Relaxed structures from a DFT study of the reaction CH3(g) + H* → CH4(g) (abstraction by a radical) at a surface P atom on H-covered In0.5Ga0.5P(001)-2×2

They can include metastable forms and reference structures, such as a clean host or a free molecule. Learned potentials proposed many of the starting structures, and made any amorphous part.

A slab (Ga12H15In12P32, net moment 1 μB), relaxed in r2SCAN+rVV10 with the first 28 atoms held:
71
Lattice="11.3226 0 0 0 11.3226 0 0 0 27.5" pbc="T T F"
H 0.646 0.646 6
H 6.308 0.646 6
H 2.184 2.184 6
H 7.846 2.184 6
H 5.015 5.015 6
H 10.676 5.015 6
H 0.646 6.308 6
H 6.308 6.308 6
H 2.184 7.846 6
H 7.846 7.846 6
H 5.015 10.676 6
H 10.676 10.676 6
P 1.415 1.415 6.929
P 7.077 1.415 6.929
P 4.246 4.246 6.929
P 9.907 4.246 6.929
P 1.415 7.077 6.929
P 7.077 7.077 6.929
P 4.246 9.907 6.929
P 9.907 9.907 6.929
Ga 2.831 0 8.344
In 8.492 0 8.344
Ga 0 2.831 8.344
Ga 5.661 2.831 8.344
In 2.831 5.661 8.344
Ga 8.492 5.661 8.344
In 0 8.492 8.344
In 5.661 8.492 8.344
P 4.235 1.455 9.66
P 1.401 4.133 9.731
P 7.232 4.107 9.657
P 9.931 1.565 9.808
P 9.799 7.073 9.765
P 4.158 7.175 9.826
P 7.114 9.908 9.846
P 1.482 10.012 9.769
Ga 0.035 0.098 10.99
Ga 2.851 2.808 11.001
In 5.744 5.633 11.014
Ga 8.573 8.594 11.074
In 5.698 0.096 11.332
Ga 8.548 2.891 11.294
In 11.318 5.624 11.264
In 2.852 8.623 11.438
P 1.499 1.392 12.28
P 4.217 4.148 12.336
P 7.167 7.237 12.333
P 9.965 10.027 12.289
P 7.18 1.578 12.839
P 9.833 4.248 12.8
P 1.469 7.004 12.891
P 4.384 9.932 12.988
Ga 3.094 5.527 13.883
Ga 5.868 8.339 13.928
Ga 8.76 11.311 13.875
In 0.085 2.634 13.984
Ga 5.476 3.001 13.97
In 2.856 0.3 14.139
In 8.442 5.96 14.11
In 11.122 8.594 14.069
P 7.738 9.384 15.032
P 2.235 3.66 15.15
P 6.331 4.928 15.121
P 4.878 6.501 15.11
P 0.693 10.707 15.278
P 10.344 0.848 15.449
P 3.856 2.164 15.519
P 9.252 7.85 15.632
H 7.33 9.85 16.305
H 1.948 4.093 16.465
H 0.928 10.381 16.634
